Relaxed surfaces of GaOCl (Pbca)

Miller indices refer to the conventional cell with roughly a = 5.7 Å, b = 5.1 Å, c = 17.5 Å. A slab's termination, or an adsorbate's site, needn't be the most stable one. Unless it was free, the lattice is the bulk crystal's, which may come from another functional.

A (001) slab (8 Cl, 8 Ga and 8 O atoms), relaxed in r2SCAN:
24
Lattice="5.0915 0 0 0 5.6804 0 0 0 28.1668" pbc="T T F"
Cl 3.757 0.035 6.97
Cl 1.211 2.805 6.97
Ga 1.706 3.316 8.95
Ga 4.252 5.204 8.95
O 3.473 3.569 9.465
O 0.927 4.952 9.465
O 3.473 0.728 10.167
O 0.927 2.112 10.167
Ga 1.706 0.476 10.681
Ga 4.252 2.364 10.681
Cl 3.761 2.875 12.663
Cl 1.215 5.646 12.663
Cl 3.877 0.035 15.504
Cl 1.331 2.805 15.504
Ga 0.84 3.316 17.486
Ga 3.385 5.204 17.486
O 4.164 3.568 18
O 1.618 4.952 18
O 4.164 0.729 18.702
O 1.618 2.112 18.702
Ga 0.84 0.476 19.217
Ga 3.385 2.364 19.217
Cl 3.881 2.875 21.197
Cl 1.335 5.646 21.197
